Relaxed structures: Fm-3m Pt(100) on Pm-3m TbZn(100)

8 cells of Pt(100) on 5 of TbZn(100), with [010] along [012]; the film is strained by +0.8% and +0.8% in the plane and −1.2% along its normal. The learned potential PET-MAD placed the film on the substrate, for up to three pairs of terminations. DFT then relaxed up to 6 Å on each side of the interface, with the rest of the substrate held and the rest of the film rigid, and the same atoms of each slab alone.

The interface (Pt48Tb20Zn20), relaxed in r2SCAN+rVV10:
88
Lattice="3.5462 7.0925 0 -7.0925 3.5462 0 0 0 38.4" pbc="T T F"
Zn -1.772 1.769 7.101
Zn -5.318 5.316 7.101
Zn -1.772 5.316 7.101
Zn 1.774 5.316 7.101
Zn -1.772 8.862 7.101
Tb -3.548 3.541 8.71
Tb -0.002 3.541 8.71
Tb -3.548 7.088 8.71
Tb -0.002 7.088 8.71
Tb 3.544 7.088 8.71
Zn -1.771 1.774 10.502
Zn -5.317 5.321 10.502
Zn -1.771 5.321 10.502
Zn 1.776 5.321 10.502
Zn -1.771 8.867 10.502
Tb 0 0 12.27
Tb -3.546 3.546 12.27
Tb 0 3.546 12.27
Tb -3.546 7.093 12.27
Tb 0 7.093 12.27
Zn -1.773 1.773 14.043
Zn -5.319 5.319 14.043
Zn -1.773 5.319 14.043
Zn 1.773 5.319 14.043
Zn -1.773 8.866 14.043
Tb -7.092 3.546 15.675
Tb -3.546 3.529 15.783
Tb 0.02 3.546 15.782
Tb -3.56 7.09 15.787
Tb -0.003 7.109 15.784
Zn -1.677 1.728 17.427
Zn -5.364 5.217 17.437
Zn -1.769 5.31 17.408
Zn 1.823 5.415 17.43
Zn -1.871 8.917 17.439
Tb 0.153 3.876 19.446
Tb 3.529 7.099 19.439
Tb -0.33 7.221 19.444
Tb -3.201 3.397 19.452
Tb -3.671 6.749 19.45
Pt -1.75 5.306 21.098
Pt -0.925 2.521 21.475
Pt -4.521 4.488 21.493
Pt 1.043 6.123 21.458
Pt -2.56 8.085 21.477
Pt -5.299 7.075 21.64
Pt 0.035 8.843 21.639
Pt -3.513 10.62 21.978
Pt -2.613 3.611 23.477
Pt -0.054 4.434 23.474
Pt -3.436 6.178 23.478
Pt -0.87 6.993 23.473
Pt -5.203 2.622 23.625
Pt -6.163 5.388 23.627
Pt 1.72 7.976 23.626
Pt -4.425 8.765 23.623
Pt -0.878 2.666 25.502
Pt -4.381 4.436 25.5
Pt -1.744 5.303 25.494
Pt 0.893 6.168 25.502
Pt -5.29 7.076 25.514
Pt -2.61 7.94 25.5
Pt 0.03 8.848 25.515
Pt -3.516 10.62 25.48
Pt -2.63 3.529 27.412
Pt 0.029 4.416 27.412
Pt -6.177 5.302 27.412
Pt -3.517 6.189 27.412
Pt -0.857 7.075 27.412
Pt 1.803 7.962 27.412
Pt -4.403 8.848 27.412
Pt -1.744 9.735 27.412
Pt -0.856 2.642 29.349
Pt -4.403 4.415 29.349
Pt -1.743 5.302 29.349
Pt 0.917 6.188 29.349
Pt -5.289 7.075 29.349
Pt -2.629 7.961 29.349
Pt 0.03 8.848 29.349
Pt -3.516 10.621 29.349
Pt -2.63 3.531 31.238
Pt 0.03 4.417 31.238
Pt -6.176 5.304 31.238
Pt -3.517 6.19 31.238
Pt -0.857 7.077 31.238
Pt 1.803 7.963 31.238
Pt -4.403 8.85 31.238
Pt -1.744 9.736 31.238

The strained slab of Fm-3m Pt(100) alone (Pt48), relaxed in r2SCAN+rVV10:
48
Lattice="3.5462 7.0925 0 -7.0925 3.5462 0 0 0 23.04" pbc="T T F"
Pt -0.853 2.638 6.774
Pt -4.399 4.411 6.774
Pt -1.739 5.297 6.775
Pt 0.921 6.184 6.774
Pt -5.285 7.07 6.774
Pt -2.626 7.957 6.774
Pt 0.034 8.844 6.774
Pt -3.512 10.617 6.775
Pt -2.626 3.523 8.643
Pt 0.034 4.41 8.643
Pt -6.172 5.297 8.643
Pt -3.512 6.183 8.643
Pt -0.853 7.07 8.643
Pt 1.807 7.956 8.643
Pt -4.399 8.843 8.643
Pt -1.739 9.73 8.643
Pt -0.853 2.636 10.558
Pt -4.399 4.41 10.558
Pt -1.74 5.296 10.558
Pt 0.92 6.183 10.558
Pt -5.286 7.069 10.558
Pt -2.626 7.956 10.558
Pt 0.033 8.842 10.558
Pt -3.513 10.616 10.558
Pt -2.626 3.523 12.486
Pt 0.033 4.409 12.486
Pt -6.173 5.296 12.486
Pt -3.513 6.182 12.486
Pt -0.853 7.069 12.486
Pt 1.807 7.955 12.486
Pt -4.399 8.842 12.486
Pt -1.74 9.729 12.486
Pt -0.852 2.635 14.424
Pt -4.399 4.409 14.424
Pt -1.739 5.295 14.424
Pt 0.921 6.182 14.424
Pt -5.285 7.068 14.424
Pt -2.625 7.955 14.424
Pt 0.034 8.841 14.424
Pt -3.512 10.614 14.424
Pt -2.626 3.524 16.313
Pt 0.033 4.411 16.313
Pt -6.172 5.297 16.313
Pt -3.513 6.184 16.313
Pt -0.853 7.07 16.313
Pt 1.807 7.957 16.313
Pt -4.399 8.843 16.313
Pt -1.74 9.73 16.313

The interface (Pt48Tb20Zn20), relaxed in r2SCAN+rVV10:
88
Lattice="3.5462 7.0925 0 -7.0925 3.5462 0 0 0 38.4" pbc="T T F"
Tb -3.549 3.541 7.468
Tb -0.003 3.541 7.468
Tb -3.549 7.087 7.468
Tb -0.003 7.087 7.468
Tb 3.543 7.087 7.468
Zn -1.775 1.773 9.104
Zn -5.321 5.319 9.104
Zn -1.774 5.319 9.104
Zn 1.772 5.319 9.104
Zn -1.775 8.865 9.104
Tb 0 0 10.949
Tb -3.547 3.546 10.949
Tb 0 3.546 10.949
Tb -3.547 7.092 10.949
Tb 0 7.092 10.949
Zn -1.773 1.773 12.713
Zn -5.319 5.319 12.713
Zn -1.773 5.319 12.713
Zn 1.773 5.319 12.713
Zn -1.773 8.866 12.713
Tb 0 0 14.486
Tb -3.546 3.546 14.486
Tb 0 3.546 14.486
Tb -3.546 7.093 14.486
Tb 0 7.093 14.486
Zn -1.77 5.377 16.165
Zn -1.436 1.668 16.357
Zn -5.634 5.362 16.416
Zn -2.251 8.804 16.512
Zn 2.094 5.482 16.558
Tb -3.524 3.51 17.379
Tb -0.068 7.186 17.581
Tb -4.076 7.09 18.746
Tb -0.297 3.188 18.791
Tb -6.384 3.612 18.945
Zn 1.61 6.109 19.478
Zn -2.772 1.922 19.709
Zn -1.282 5.622 19.686
Zn -1.675 8.191 19.711
Zn -3.545 4.503 19.904
Pt -5.519 5.52 20.975
Pt -0.897 0.971 21.067
Pt 0.791 4.489 21.131
Pt -3.68 8.976 21.111
Pt 0.005 7.163 21.292
Pt -4.636 2.851 21.387
Pt -1.75 3.611 21.354
Pt -2.893 6.438 21.403
Pt -2.73 1.876 23.247
Pt -0.049 2.746 23.233
Pt -6.355 3.709 23.248
Pt -0.945 5.444 23.246
Pt 1.717 6.329 23.228
Pt -3.69 4.598 23.254
Pt -4.605 7.259 23.268
Pt -1.902 8.136 23.273
Pt -0.994 1.028 25.194
Pt -4.525 2.802 25.179
Pt -1.878 3.68 25.163
Pt 0.769 4.575 25.198
Pt -5.422 5.455 25.203
Pt -2.754 6.336 25.169
Pt -0.104 7.232 25.175
Pt -3.649 9.005 25.203
Pt -2.763 1.911 27.091
Pt -0.103 2.798 27.091
Pt -6.309 3.684 27.091
Pt -3.65 4.571 27.091
Pt -0.99 5.457 27.091
Pt 1.67 6.344 27.091
Pt -4.536 7.23 27.091
Pt -1.877 8.117 27.091
Pt -0.989 1.024 29.029
Pt -4.535 2.797 29.029
Pt -1.876 3.684 29.029
Pt 0.784 4.57 29.029
Pt -5.422 5.457 29.029
Pt -2.762 6.343 29.029
Pt -0.103 7.23 29.029
Pt -3.649 9.003 29.029
Pt -2.763 1.912 30.918
Pt -0.103 2.799 30.918
Pt -6.309 3.686 30.918
Pt -3.65 4.572 30.918
Pt -0.99 5.459 30.918
Pt 1.67 6.345 30.918
Pt -4.536 7.232 30.918
Pt -1.876 8.118 30.918
